Relaxed crystal structures

Pb2TiO2F4 (Aea2), relaxed in r2SCAN:
{"group": "Aea2", "cell": {"a": 5.567, "b": 15.45, "c": 5.614}, "sites": [["Pb", "8b", 0.0068, 0.1501, 0], ["Ti", "4a", 0, 0, 0.4932], ["O", "8b", 0.248, 0.0117, 0.2893], ["F", "8b", 0.0342, 0.3761, 0.0396], ["F", "8b", 0.2454, 0.2443, 0.2714]]}

Pb2TiOF6 (C2/m), relaxed in r2SCAN:
{"group": "C2/m", "cell": {"a": 15.029, "b": 3.785, "c": 5.427, "beta": 107.62}, "sites": [["Pb", "4i", 0.1619, 0.5, 0.6461], ["Ti", "2a", 0, 0, 0], ["O", "2b", 0, 0.5, 0], ["F", "4i", 0.1152, 0, 0.9141], ["F", "4i", 0.071, 0, 0.3632], ["F", "4i", 0.268, 0, 0.7004]]}

Pb2TiOF6 (P1), relaxed in r2SCAN:
{"group": "P1", "cell": {"a": 7.621, "b": 7.824, "c": 5.301, "alpha": 90.95, "beta": 108.55, "gamma": 74.9}, "sites": [["Pb", "1a", 0.324, 0.175, 0.63], ["Pb", "1a", 0.3942, 0.6656, 0.7454], ["Pb", "1a", 0.6793, 0.3284, 0.3485], ["Pb", "1a", 0.7486, 0.823, 0.4648], ["Ti", "1a", 0.038, 0.0244, 0.0596], ["Ti", "1a", 0.035, 0.5232, 1.0332], ["O", "1a", 0.0607, 0.2307, 0.1583], ["O", "1a", 0.0114, 0.7385, 0.9326], ["F", "1a", 0.2592, 0.9497, 0.9538], ["F", "1a", 0.8092, 0.0333, 0.1338], ["F", "1a", 0.1792, 0.9034, 0.4044], ["F", "1a", 0.8914, 0.0806, 0.6878], ["F", "1a", 0.2856, 0.4185, 1.0052], ["F", "1a", 0.7912, 0.5649, 0.0903], ["F", "1a", 0.158, 0.5266, 0.4079], ["F", "1a", 0.92, 0.4519, 0.6868], ["F", "1a", 0.5627, 0.8864, 0.7525], ["F", "1a", 0.5555, 0.3466, 0.7137], ["F", "1a", 0.508, 0.1032, 0.3404], ["F", "1a", 0.5195, 0.6404, 0.3809]]}
